Relaxed crystal structures

CaPd2As2 (Pccn), relaxed in r2SCAN:
{"group": "Pccn", "cell": {"a": 4.37, "b": 10.046, "c": 8.645}, "sites": [["Ca", "4c", 0.25, 0.25, 0.1303], ["Pd", "8e", 0.1793, 0.5031, 0.3599], ["As", "8e", 0.1969, 0.6281, 0.1103]]}

SrPd2As2 (I4/mmm), relaxed in r2SCAN:
{"group": "I4/mmm", "cell": {"a": 4.414, "c": 20.575}, "sites": [["Sr", "4e", 0, 0, 0.1229], ["Pd", "4c", 0, 0.5, 0], ["Pd", "4e", 0, 0, 0.3092], ["As", "4d", 0, 0.5, 0.25], ["As", "4e", 0, 0, 0.4313]]}

SrPd2Bi2 (P4/nmm), relaxed in r2SCAN:
{"group": "P4/nmm", "origin": 2, "cell": {"a": 4.849, "c": 10.888}, "sites": [["Sr", "2c", 0.25, 0.25, 0.2363], ["Pd", "2a", 0.75, 0.25, 0], ["Pd", "2c", 0.25, 0.25, 0.6283], ["Bi", "2b", 0.75, 0.25, 0.5], ["Bi", "2c", 0.25, 0.25, 0.8764]]}

SrPd2As2 (P4/nmm), relaxed in r2SCAN:
{"group": "P4/nmm", "origin": 2, "cell": {"a": 4.461, "c": 10.044}, "sites": [["Sr", "2c", 0.25, 0.25, 0.251], ["Pd", "2a", 0.75, 0.25, 0], ["Pd", "2c", 0.25, 0.25, 0.6204], ["As", "2b", 0.75, 0.25, 0.5], ["As", "2c", 0.25, 0.25, 0.8704]]}
